Relaxed structures: Al0.6875Ga0.3125P/Al0.0625Ga0.9375P on GaP(110)

Each layer is strained to the substrate's lattice, and an alloy is one quasirandom cell.

Bulk Al0.0625Ga0.9375P, strained in its (110) plane (Al0.0625Ga0.9375P), relaxed in r2SCAN+rVV10:
{"group": "Pmm2", "cell": {"a": 7.686, "b": 7.692, "c": 10.87}, "sites": [["Al", "1b", 0, 0.5, 0], ["Ga", "1a", 0, 0, 0.5], ["Ga", "1a", 0, 0, 0.9999], ["Ga", "1b", 0, 0.5, 0.5], ["Ga", "1c", 0.5, 0, 0.5], ["Ga", "1c", 0.5, 0, 0], ["Ga", "1d", 0.5, 0.5, 0.0001], ["Ga", "1d", 0.5, 0.5, 0.4999], ["Ga", "4i", 0.2501, 0.2498, 0.7498], ["Ga", "4i", 0.2502, 0.2499, 0.2502], ["P", "2e", 0.25, 0, 0.1251], ["P", "2e", 0.2502, 0, 0.6248], ["P", "2f", 0.25, 0.5, 0.625], ["P", "2f", 0.2501, 0.5, 0.1252], ["P", "2g", 0, 0.2499, 0.8749], ["P", "2g", 0, 0.25, 0.3751], ["P", "2h", 0.5, 0.2498, 0.3752], ["P", "2h", 0.5, 0.25, 0.875]]}

A superlattice of the two layers (24 Al, 40 Ga and 64 P atoms), relaxed in r2SCAN:
128
Lattice="7.6863 0 0 0 10.87 0 0 0 30.8511" pbc="T T T"
Al 3.843 -0.001 0.969
P 1.921 4.074 0.972
P 5.766 4.072 0.97
Al 3.845 5.434 0.972
Al 7.685 5.436 0.968
P 1.922 9.508 0.97
P 5.764 9.509 0.972
Al 0 10.868 0.973
P 0 1.355 2.906
P 3.843 1.353 2.902
Al 1.922 2.718 2.904
Al 5.764 2.718 2.903
P 0 6.79 2.9
P 3.842 6.791 2.904
Al 1.92 8.154 2.904
Ga 5.764 8.155 2.906
Al 3.842 0.002 4.837
P 1.92 4.077 4.834
P 5.766 4.075 4.835
Ga 3.844 5.441 4.837
Al 7.685 5.441 4.834
P 1.923 9.508 4.835
P 5.762 9.509 4.836
Ga 7.685 10.866 4.838
P -0.001 1.356 6.767
P 3.844 1.355 6.768
Al 1.922 2.72 6.765
Al 5.764 2.719 6.765
P 0 6.79 6.767
P 3.844 6.792 6.769
Ga 1.921 8.154 6.765
Ga 5.766 8.154 6.766
P 1.92 4.075 8.7
P 5.766 4.073 8.699
Al 3.845 5.436 8.701
Al 7.685 5.44 8.701
P 1.923 9.507 8.7
P 5.764 9.508 8.699
Al 0.001 10.867 8.698
Al 3.843 10.868 8.699
P 0 1.355 10.632
P 3.843 1.353 10.633
Al 1.922 2.719 10.634
Al 5.764 2.719 10.634
P 0 6.791 10.633
P 3.842 6.794 10.632
Al 1.919 8.155 10.633
Ga 5.765 8.155 10.633
Al 3.842 0.001 12.568
P 1.922 4.077 12.564
P 5.765 4.075 12.566
Ga 3.845 5.442 12.566
Al 7.685 5.441 12.566
P 1.922 9.507 12.565
P 5.763 9.507 12.565
Ga 7.685 10.866 12.565
P 0 1.358 14.493
P 3.844 1.356 14.498
Al 1.923 2.72 14.494
Al 5.764 2.719 14.495
P 0 6.792 14.498
P 3.844 6.793 14.495
Ga 1.922 8.153 14.497
Ga 5.765 8.153 14.495
Al 0 0 16.421
P 1.921 4.077 16.423
P 5.765 4.077 16.423
Ga 0 5.439 16.428
Ga 3.843 5.438 16.424
P 1.921 9.509 16.424
P 5.765 9.509 16.423
Ga 3.843 10.867 16.427
P 0 1.359 18.346
P 3.843 1.359 18.349
P 3.843 6.793 18.349
Ga 1.923 8.152 18.349
Ga 5.763 8.152 18.348
Ga 1.922 2.721 18.351
Ga 5.764 2.721 18.351
P 0 6.795 18.351
Ga 0 0.003 20.272
Ga 3.843 0.001 20.273
P 1.923 4.077 20.274
P 5.764 4.077 20.274
Ga 0 5.436 20.273
Ga 3.843 5.436 20.272
P 1.922 9.512 20.272
P 5.765 9.512 20.272
P 0 1.359 22.197
P 3.843 1.359 22.197
Ga 1.922 2.72 22.196
Ga 5.764 2.719 22.196
P 0 6.794 22.196
P 3.843 6.792 22.195
Ga 1.923 8.152 22.195
Ga 5.763 8.152 22.195
Al 0 0.001 24.121
Ga 3.843 -0.001 24.12
P 1.922 4.077 24.121
P 5.765 4.077 24.12
Ga 0 5.436 24.12
Ga 3.843 5.436 24.12
P 1.921 9.51 24.12
P 5.765 9.51 24.121
P 0 1.36 26.045
P 3.843 1.359 26.043
Ga 1.922 2.72 26.046
Ga 5.764 2.72 26.046
P 0 6.794 26.043
P 3.843 6.792 26.045
Ga 1.923 8.152 26.045
Ga 5.763 8.152 26.046
Ga 0 0.003 27.969
Ga 3.843 0.002 27.966
P 1.922 4.078 27.968
P 5.764 4.078 27.967
Ga 0 5.436 27.966
Ga 3.843 5.436 27.969
P 1.922 9.513 27.967
P 5.765 9.513 27.969
P 0 1.357 29.896
P 3.844 1.357 29.892
Ga 1.922 2.719 29.89
Ga 5.764 2.719 29.888
P 0 6.793 29.891
P 3.843 6.792 29.895
Ga 1.922 8.153 29.889
Ga 5.764 8.154 29.891
